Relaxed structures from a DFT study of the Σ67 (337)[1-10] symmetric tilt grain boundary in rock-salt ZrN

They can include metastable forms and reference structures, such as a clean host or a free molecule. Learned potentials proposed many of the starting structures, and made any amorphous part.

One form of the boundary (44 N and 44 Zr atoms), relaxed in r2SCAN:
88
Lattice="3.2427 0 0 1.6214 13.2714 0 0 0 25.8681" pbc="T T T"
Zr 4.053 12.251 0.329
N 4.053 8.252 0.441
Zr 0.811 4.332 0.605
N 0.811 0.361 1.116
Zr 2.432 9.634 1.315
N 2.432 5.712 1.456
Zr 2.432 1.739 1.839
N 4.053 11.032 2.241
Zr 4.053 6.985 2.369
Zr 2.432 4.441 3.337
N 2.432 8.314 3.32
Zr 2.432 12.418 3.261
N 0.811 2.856 3.829
Zr 4.053 9.736 4.136
N 0.811 5.767 4.306
Zr 2.432 1.621 4.842
N 2.432 10.946 4.879
Zr 2.432 7.127 5.189
N 0.811 0.267 5.599
N 4.053 8.312 5.938
Zr 0.811 4.181 5.959
Zr 4.053 11.985 6.198
N 2.432 2.755 6.761
N 2.432 10.737 7.458
Zr 0.811 1.383 7.584
Zr 4.053 9.236 7.817
N 0.811 5.234 7.869
N 4.053 13.25 8.357
Zr 2.432 3.947 8.669
N 2.432 8.021 8.89
Zr 2.432 11.898 9.211
N 0.811 2.559 9.521
Zr 0.811 6.538 9.537
N 4.053 10.544 10.028
Zr 2.432 1.249 10.433
N 2.432 5.219 10.543
Zr 2.432 9.175 10.837
N 2.432 13.1 11.221
Zr 0.811 3.784 11.443
N 4.053 7.742 11.589
Zr 4.053 11.736 12.069
N 2.432 2.414 12.374
Zr 2.432 6.382 12.491
N 2.432 10.353 12.763
Zr 0.811 1.021 13.263
N 0.811 5.019 13.375
Zr 4.053 8.94 13.539
N 4.053 12.911 14.05
Zr 2.432 3.637 14.249
N 2.432 7.56 14.39
Zr 2.432 11.532 14.773
N 0.811 2.24 15.175
Zr 0.811 6.286 15.303
Zr 2.432 0.853 16.196
N 2.432 4.958 16.254
Zr 2.432 8.831 16.271
N 4.053 10.416 16.763
Zr 0.811 3.536 17.07
N 4.053 7.505 17.24
N 2.432 2.325 17.813
Zr 2.432 11.651 17.776
Zr 2.432 6.145 18.123
N 4.053 13.004 18.533
N 0.811 4.959 18.872
Zr 4.053 9.091 18.893
Zr 0.811 1.287 19.132
N 2.432 10.517 19.695
N 2.432 2.535 20.392
Zr 4.053 11.889 20.518
Zr 0.811 4.035 20.751
N 4.053 8.037 20.803
N 0.811 0.021 21.291
Zr 2.432 9.325 21.603
N 2.432 5.25 21.824
Zr 2.432 1.373 22.146
Zr 4.053 6.733 22.471
N 4.053 10.713 22.455
N 0.811 2.728 22.962
Zr 2.432 12.022 23.367
N 2.432 8.052 23.477
Zr 2.432 4.097 23.771
N 2.432 0.171 24.155
Zr 4.053 9.487 24.377
N 0.811 5.529 24.523
Zr 0.811 1.535 25.003
N 2.432 10.857 25.308
Zr 2.432 6.889 25.425
N 2.432 2.919 25.697

One form of the boundary (44 N and 44 Zr atoms), relaxed in r2SCAN:
88
Lattice="3.2427 0 0 1.6214 13.2714 0 0 0 25.8307" pbc="T T T"
N 3.243 1.232 0.222
Zr 1.621 10.586 0.416
N 1.621 6.596 0.669
Zr 1.621 2.669 0.999
N 3.243 11.986 1.299
Zr 3.243 7.981 1.455
N 3.243 4.018 1.846
Zr 3.243 0.144 2.195
N 1.621 9.305 2.297
Zr 1.621 5.398 2.67
N 1.621 1.533 2.945
Zr 3.243 10.711 3.149
N 3.243 6.754 3.492
Zr 3.243 2.761 3.989
Zr 1.621 8.179 4.216
N 1.621 4.261 4.451
N 3.243 12.231 4.754
N 3.243 9.369 5.256
Zr 3.243 5.478 5.682
Zr 1.621 11.02 5.69
N 3.243 1.769 5.868
Zr 1.621 0.387 6.348
N 1.621 4.468 7.035
Zr 1.621 8.344 7.199
N 1.621 12.429 7.45
Zr 3.243 3.036 7.643
N 3.243 7.036 7.988
Zr 3.243 11.005 8.393
N 1.621 1.705 8.531
Zr 1.621 5.689 8.791
N 1.621 9.601 9.201
Zr 3.243 0.312 9.355
N 3.243 4.254 9.645
Zr 3.243 8.27 9.972
N 3.243 12.239 10.281
Zr 1.621 2.898 10.546
N 1.621 6.859 10.789
Zr 1.621 10.824 11.118
N 3.243 1.494 11.347
Zr 3.243 5.466 11.633
N 3.243 9.432 11.943
Zr 1.621 0.138 12.279
N 1.621 4.071 12.463
Zr 1.621 8.052 12.748
N 1.621 12.039 13.137
Zr 3.243 2.685 13.332
N 3.243 6.675 13.584
Zr 3.243 10.602 13.914
N 1.621 1.286 14.215
Zr 1.621 5.29 14.371
N 1.621 9.253 14.761
Zr 1.621 13.128 15.11
N 3.243 3.966 15.212
Zr 3.243 7.874 15.585
N 3.243 11.738 15.86
Zr 1.621 2.56 16.065
N 1.621 6.517 16.407
Zr 1.621 10.51 16.905
Zr 3.243 5.093 17.131
N 3.243 9.011 17.366
N 1.621 1.04 17.669
N 1.621 3.903 18.171
Zr 3.243 2.251 18.606
Zr 1.621 7.794 18.597
N 1.621 11.502 18.783
Zr 3.243 12.885 19.263
N 3.243 8.803 19.95
Zr 3.243 4.927 20.114
N 3.243 0.843 20.365
Zr 1.621 10.236 20.559
N 1.621 6.235 20.903
Zr 1.621 2.267 21.308
N 3.243 11.566 21.446
Zr 3.243 7.583 21.706
N 3.243 3.67 22.117
Zr 1.621 12.959 22.27
N 1.621 9.017 22.56
Zr 1.621 5.001 22.887
N 1.621 1.032 23.196
Zr 3.243 10.373 23.461
N 3.243 6.412 23.705
Zr 3.243 2.447 24.033
N 1.621 11.777 24.262
Zr 1.621 7.806 24.548
N 1.621 3.839 24.859
Zr 3.243 13.133 25.195
N 3.243 9.201 25.378
Zr 3.243 5.22 25.664

One form of the boundary (44 N and 44 Zr atoms), relaxed in r2SCAN:
88
Lattice="3.2427 0 0 1.6214 13.2714 0 0 0 25.6175" pbc="T T T"
Zr 4.053 12.238 0.255
N 4.053 8.241 0.442
Zr 0.811 4.333 0.619
N 0.811 0.313 1.095
Zr 2.432 9.626 1.268
N 2.432 5.718 1.477
Zr 2.432 1.704 1.799
N 4.053 10.945 2.19
Zr 4.053 6.938 2.435
N 2.432 8.351 3.149
Zr 2.432 12.315 3.223
Zr 2.432 4.415 3.334
N 0.811 2.778 3.71
Zr 4.053 9.505 4.209
N 0.811 5.752 4.369
Zr 2.432 1.504 4.739
N 2.432 10.82 4.8
N 0.811 0.174 5.492
Zr 0.811 3.974 5.807
Zr 2.432 6.671 5.923
N 4.053 8.138 5.964
Zr 4.053 11.919 6.107
N 2.432 2.629 6.637
N 2.432 10.724 7.365
Zr 0.811 1.328 7.478
N 0.811 5.466 7.497
Zr 4.053 9.266 7.765
N 4.053 13.232 8.248
Zr 2.432 3.988 8.44
N 2.432 8.02 8.758
Zr 2.432 11.91 9.117
N 0.811 2.595 9.339
Zr 0.811 6.552 9.405
N 4.053 10.53 9.916
Zr 2.432 1.276 10.289
N 2.432 5.238 10.375
Zr 2.432 9.173 10.734
N 2.432 13.116 11.073
Zr 0.811 3.821 11.236
N 4.053 7.748 11.465
Zr 4.053 11.754 11.929
N 2.432 2.46 12.204
Zr 2.432 6.395 12.363
N 2.432 10.357 12.625
Zr 0.811 1.033 13.063
N 0.811 5.031 13.251
Zr 4.053 8.939 13.428
N 4.053 12.959 13.904
Zr 2.432 3.645 14.077
N 2.432 7.553 14.286
Zr 2.432 11.568 14.608
N 0.811 2.327 14.999
Zr 0.811 6.334 15.244
Zr 2.432 0.957 16.032
N 2.432 4.92 15.958
Zr 2.432 8.857 16.143
N 4.053 10.493 16.519
Zr 0.811 3.767 17.018
N 4.053 7.52 17.177
Zr 2.432 11.768 17.548
N 2.432 2.451 17.609
N 4.053 13.098 18.301
Zr 4.053 9.297 18.616
Zr 2.432 6.601 18.732
N 0.811 5.133 18.773
Zr 0.811 1.352 18.916
N 2.432 10.642 19.446
N 2.432 2.547 20.174
N 4.053 7.805 20.306
Zr 4.053 11.943 20.286
Zr 0.811 4.005 20.574
N 0.811 0.039 21.056
Zr 2.432 9.284 21.248
N 2.432 5.252 21.567
Zr 2.432 1.362 21.926
N 4.053 10.676 22.148
Zr 4.053 6.72 22.214
N 0.811 2.742 22.725
Zr 2.432 11.995 23.098
N 2.432 8.033 23.184
Zr 2.432 4.098 23.542
N 2.432 0.155 23.882
Zr 4.053 9.451 24.045
N 0.811 5.523 24.274
Zr 0.811 1.517 24.738
N 2.432 10.811 25.013
Zr 2.432 6.876 25.172
N 2.432 2.914 25.434

One form of the boundary (88 N and 88 Zr atoms), relaxed in r2SCAN:
176
Lattice="6.4854 0 0 -1.6214 13.2714 0 0 0 25.9413" pbc="T T T"
Zr -0.813 11.993 0.186
Zr 2.434 11.986 0.185
N -0.812 8.02 0.492
N 2.432 8.016 0.49
Zr 2.425 4.054 0.736
Zr 5.682 4.051 0.737
N 2.431 0.076 1.025
N 5.676 0.083 1.02
Zr 4.051 9.418 1.306
Zr 0.814 9.375 1.373
N 0.811 5.473 1.576
N 4.053 5.478 1.555
Zr 0.811 1.483 1.806
Zr 4.055 1.487 1.812
N -0.809 10.755 2.189
N 2.43 10.758 2.197
Zr -0.823 6.827 2.529
Zr 2.443 6.827 2.529
N 2.447 2.84 2.658
N 5.659 2.841 2.658
Zr 0.822 12.163 3.031
Zr 4.043 12.164 3.015
N 4.056 8.282 3.23
Zr 4.052 4.317 3.441
N 0.808 8.186 3.406
Zr 0.809 4.184 3.469
N 4.052 0.236 3.838
N 0.814 0.261 3.811
N 2.367 5.584 4.337
N 5.737 5.583 4.338
Zr -0.846 9.539 4.282
Zr 2.466 9.534 4.278
Zr 2.391 1.563 4.588
Zr 5.72 1.561 4.577
N 0.805 10.992 4.804
N 4.06 11.007 4.813
Zr 0.81 7.094 5.339
N 0.806 2.927 5.435
Zr 2.429 4.34 6.109
Zr 5.672 4.34 6.109
N -0.811 8.322 6.109
N 2.432 8.322 6.109
Zr -0.81 12.112 6.129
Zr 2.432 12.112 6.089
N 4.048 2.927 6.784
Zr 4.052 7.094 6.879
N 0.818 11.007 7.406
N 4.048 10.992 7.414
Zr 2.477 1.561 7.641
Zr 5.633 1.563 7.63
N 2.494 5.583 7.881
N 5.61 5.584 7.881
Zr -0.776 9.534 7.941
Zr 2.397 9.539 7.936
N 0.809 0.236 8.381
N 4.056 0.261 8.408
Zr 4.052 4.184 8.75
Zr 0.809 4.317 8.777
N 4.051 8.186 8.812
N 0.813 8.282 8.989
Zr 0.8 12.164 9.203
Zr 4.065 12.163 9.187
N 2.416 2.841 9.56
N 5.689 2.84 9.56
Zr -0.8 6.827 9.689
Zr 2.42 6.827 9.69
N -0.813 10.758 10.021
N 2.434 10.755 10.029
Zr 0.812 1.487 10.406
Zr 4.053 1.483 10.412
N 4.054 5.473 10.643
N 0.81 5.478 10.664
Zr 4.056 9.375 10.846
Zr 0.808 9.418 10.913
N 2.433 0.083 11.199
N 5.674 0.076 11.193
Zr 2.44 4.051 11.482
Zr 5.667 4.054 11.483
N -0.81 8.016 11.728
N 2.431 8.02 11.726
Zr -0.809 11.986 12.033
Zr 2.43 11.993 12.033
N 0.808 2.681 12.34
N 4.056 2.695 12.381
Zr 0.811 6.636 12.594
Zr 4.053 6.636 12.594
N 0.814 10.59 12.849
N 4.051 10.577 12.808
Zr 2.43 1.285 13.156
Zr 5.677 1.278 13.156
N 2.432 5.255 13.461
N 5.676 5.252 13.463
Zr -0.818 9.221 13.707
Zr 2.439 9.217 13.706
N -0.812 13.189 13.99
N 2.433 13.196 13.996
Zr 0.813 3.853 14.276
Zr 4.051 3.897 14.343
N 0.811 7.793 14.525
N 4.053 7.798 14.546
Zr 0.809 11.784 14.783
Zr 4.053 11.788 14.777
N 2.434 2.513 15.168
N 5.673 2.516 15.16
Zr 2.421 6.444 15.5
Zr 5.687 6.444 15.499
N -0.795 10.43 15.629
N 2.417 10.432 15.629
Zr 0.821 1.107 15.986
Zr 4.042 1.108 16.002
N 0.808 4.99 16.2
N 4.056 5.086 16.377
Zr 0.812 8.955 16.412
Zr 4.055 9.088 16.439
N 0.812 13.035 16.808
N 4.051 13.01 16.781
Zr 2.398 3.737 17.248
Zr 5.71 3.732 17.253
N -0.873 7.688 17.308
N 2.497 7.688 17.308
Zr -0.856 11.711 17.548
Zr 2.473 11.709 17.559
N 0.804 2.264 17.783
N 4.059 2.279 17.775
Zr 4.054 6.178 18.31
N 4.058 10.344 18.405
Zr 2.432 1.159 19.06
Zr 5.674 1.159 19.1
N 2.432 4.949 19.08
N 5.675 4.949 19.08
Zr -0.808 8.931 19.08
Zr 2.435 8.931 19.08
Zr 0.812 6.178 19.85
N 0.816 10.344 19.754
N 0.816 2.279 20.385
N 4.047 2.264 20.376
Zr -0.769 11.709 20.601
Zr 2.387 11.711 20.612
Zr 2.468 3.732 20.907
Zr 5.64 3.737 20.911
N -0.746 7.688 20.852
N 2.37 7.688 20.851
N 0.808 13.01 21.378
N 4.055 13.035 21.351
Zr 4.055 8.955 21.748
Zr 0.813 9.088 21.72
N 0.813 5.086 21.783
N 4.051 4.99 21.959
Zr 0.799 1.108 22.158
Zr 4.064 1.107 22.173
N -0.825 10.432 22.531
N 2.448 10.43 22.531
Zr 2.444 6.444 22.66
Zr 5.664 6.444 22.66
N 2.43 2.516 23
N 5.677 2.513 22.992
Zr 0.811 11.788 23.383
Zr 4.052 11.784 23.377
N 0.81 7.798 23.613
N 4.054 7.793 23.634
Zr 0.808 3.897 23.816
Zr 4.056 3.853 23.883
N -0.81 13.196 24.164
N 2.431 13.189 24.169
Zr -0.803 9.217 24.453
Zr 2.424 9.221 24.452
N 2.433 5.252 24.696
N 5.674 5.255 24.699
Zr 2.434 1.278 25.003
Zr 5.673 1.285 25.004
N 4.056 10.59 25.311
N 0.808 10.577 25.351
Zr 0.811 6.636 25.565
Zr 4.053 6.636 25.565
N 0.814 2.695 25.779
N 4.05 2.681 25.819

One form of the boundary (44 N and 44 Zr atoms), relaxed in r2SCAN:
88
Lattice="3.2427 0 0 1.6214 13.2714 0 0 0 26.0263" pbc="T T T"
Zr 2.437 1.231 0.155
N 4.058 10.525 0.503
Zr 0.815 6.593 0.76
N 0.815 2.618 0.978
Zr 2.437 11.922 1.296
N 2.436 7.976 1.629
Zr 2.436 3.994 1.83
N 2.437 0.029 2.136
Zr 4.058 9.37 2.444
N 0.815 5.436 2.682
Zr 0.816 1.413 2.967
N 2.437 10.711 3.317
N 2.437 2.754 3.742
Zr 2.436 6.766 3.688
Zr 4.059 12.105 4.179
N 4.057 8.217 4.396
Zr 0.813 4.177 4.494
N 0.818 0.197 4.976
N 2.434 5.431 5.338
Zr 2.436 9.403 5.487
Zr 2.441 1.509 5.738
N 4.057 10.912 5.935
Zr 2.427 4.395 7.175
Zr 2.434 12.103 7.206
N 2.429 8.384 7.364
N 0.802 2.962 7.911
Zr 4.05 7.19 8.105
N 4.051 11.105 8.548
Zr 2.424 1.677 8.774
N 2.428 5.693 8.964
Zr 2.428 9.694 9.211
N 0.806 0.326 9.593
Zr 0.805 4.301 9.85
N 4.05 8.254 10.011
Zr 4.049 12.242 10.374
N 2.427 2.905 10.684
Zr 2.428 6.875 10.897
N 2.428 10.85 11.198
Zr 0.806 1.548 11.592
N 0.806 5.504 11.815
Zr 4.049 9.435 12.019
N 2.427 0.144 12.36
Zr 2.427 4.1 12.654
N 2.428 8.054 12.901
Zr 2.427 12.041 13.168
N 0.806 2.747 13.516
Zr 4.049 6.679 13.773
N 4.049 10.653 13.991
Zr 2.427 1.349 14.309
N 2.428 5.295 14.642
Zr 2.428 9.278 14.843
N 2.427 13.243 15.149
Zr 0.806 3.902 15.457
N 4.049 7.836 15.695
Zr 4.048 11.858 15.981
N 2.427 2.56 16.331
Zr 2.428 6.506 16.701
N 2.427 10.517 16.755
Zr 0.805 1.167 17.192
N 0.807 5.054 17.409
Zr 4.051 9.094 17.507
N 4.046 13.074 17.989
N 2.43 7.84 18.351
Zr 2.428 3.869 18.5
Zr 2.423 11.762 18.752
N 0.807 2.36 18.948
Zr 2.43 1.168 20.219
Zr 2.437 8.876 20.189
N 2.435 4.888 20.377
N 4.062 10.31 20.924
Zr 0.814 6.081 21.118
N 0.813 2.166 21.561
Zr 2.44 11.595 21.787
N 2.437 7.578 21.977
Zr 2.436 3.577 22.225
N 4.058 12.946 22.606
Zr 4.059 8.97 22.863
N 0.814 5.018 23.024
Zr 0.815 1.029 23.387
N 2.437 10.366 23.697
Zr 2.436 6.397 23.91
N 2.436 2.422 24.211
Zr 4.058 11.724 24.605
N 4.058 7.768 24.828
Zr 0.815 3.837 25.032
N 2.437 13.128 25.373
Zr 2.437 9.171 25.667
N 2.436 5.217 25.914

The cleaved cell (44 N and 44 Zr atoms, net moment 0.4 μB), relaxed in r2SCAN:
88
Lattice="3.2427 0 0 1.6214 13.2714 0 0 0 38.8681" pbc="T T F"
Zr 2.432 1.487 6.638
N 0.811 0.172 7.296
Zr 0.811 4.112 7.642
N 4.053 8.026 8.065
Zr 4.053 12.185 8.285
N 2.432 2.777 8.425
Zr 2.432 6.879 8.551
N 2.432 10.782 9.002
Zr 0.811 1.434 9.291
N 0.811 5.33 9.496
Zr 4.053 9.378 9.62
N 2.432 0.028 10.144
Zr 2.432 3.961 10.356
N 2.432 7.94 10.574
Zr 2.432 11.926 11.005
N 0.811 2.608 11.26
Zr 0.811 6.508 11.41
N 4.053 10.51 11.729
Zr 2.432 1.212 12.113
N 2.432 5.161 12.299
Zr 2.432 9.153 12.56
N 2.432 13.116 12.981
Zr 0.811 3.787 13.214
N 4.053 7.73 13.345
Zr 4.053 11.708 13.757
N 2.432 2.38 14.072
Zr 2.432 6.354 14.255
N 2.432 10.333 14.479
Zr 0.811 1.003 14.989
N 0.811 5.006 15.147
Zr 4.053 8.924 15.283
N 4.053 12.879 15.76
Zr 2.432 3.611 15.973
N 2.432 7.551 16.137
Zr 2.432 11.519 16.499
N 0.811 2.224 16.916
Zr 0.811 6.28 17.044
Zr 2.432 0.836 17.943
N 2.432 4.948 18.002
Zr 2.432 8.825 18.013
N 4.053 10.403 18.5
Zr 0.811 3.53 18.807
N 4.053 7.483 18.972
N 2.432 2.322 19.545
Zr 2.432 11.649 19.508
Zr 2.432 6.149 19.882
N 4.053 13.008 20.246
N 0.811 4.955 20.613
Zr 4.053 9.081 20.618
Zr 0.811 1.287 20.878
N 2.432 10.508 21.43
N 2.432 2.551 22.122
Zr 4.053 11.901 22.227
Zr 0.811 4.037 22.512
N 4.053 8.036 22.547
N 0.811 0.032 23.001
Zr 2.432 9.292 23.308
N 2.432 5.252 23.575
Zr 2.432 1.39 23.877
N 4.053 10.704 24.165
Zr 4.053 6.707 24.262
N 0.811 2.756 24.7
Zr 2.432 12.047 25.053
N 2.432 8.052 25.224
Zr 2.432 4.107 25.548
N 2.432 0.176 25.85
Zr 4.053 9.465 26.087
N 0.811 5.551 26.274
Zr 0.811 1.533 26.725
N 2.432 10.873 26.936
Zr 2.432 6.867 27.188
N 2.432 2.879 27.542
Zr 4.053 12.263 27.818
N 4.053 8.229 28.065
Zr 0.811 4.324 28.263
N 0.811 0.367 28.666
Zr 2.432 9.658 28.816
N 2.432 5.7 29.228
Zr 2.432 1.775 29.493
N 4.053 11.033 29.782
Zr 4.053 7.091 30.154
N 0.811 3.109 30.25
Zr 2.432 12.377 30.64
N 2.432 8.489 30.791
Zr 2.432 4.57 31.071
Zr 4.053 9.933 31.647
N 0.811 5.685 31.678
N 2.432 11.074 32.23
